Relaxed surfaces of Hf2TiN3 (I4/mmm)

Miller indices refer to the conventional cell with roughly a = 3.2 Å, c = 13.4 Å. A slab's termination, or an adsorbate's site, needn't be the most stable one. Unless it was free, the lattice is the bulk crystal's, which may come from another functional.

A (110) slab (10 Hf, 15 N and 5 Ti atoms), relaxed in r2SCAN:
30
Lattice="4.4434 0 0 -2.2217 6.7061 0 0 0 23.8868" pbc="T T F"
N 2.222 0 7.44
N 0 2.233 7.446
N 2.222 4.473 7.446
Hf 2.222 2.153 7.581
Hf 0 4.554 7.581
Ti 0 0 7.717
Ti 2.222 0 9.699
Hf 0 2.134 9.722
N 2.222 2.248 9.704
N 0 4.458 9.704
Hf 2.222 4.572 9.722
N 0 0 9.8
Ti 0 0 11.943
N 2.222 0 11.943
Hf 2.222 2.13 11.943
N 0 2.254 11.943
N 2.222 4.453 11.943
Hf 0 4.576 11.943
N 0 0 14.087
Ti 2.222 0 14.188
Hf 0 2.134 14.165
N 2.222 2.248 14.183
N 0 4.458 14.183
Hf 2.222 4.572 14.165
Ti 0 0 16.17
Hf 2.222 2.153 16.306
Hf 0 4.554 16.306
N 2.222 0 16.447
N 0 2.233 16.441
N 2.222 4.473 16.441
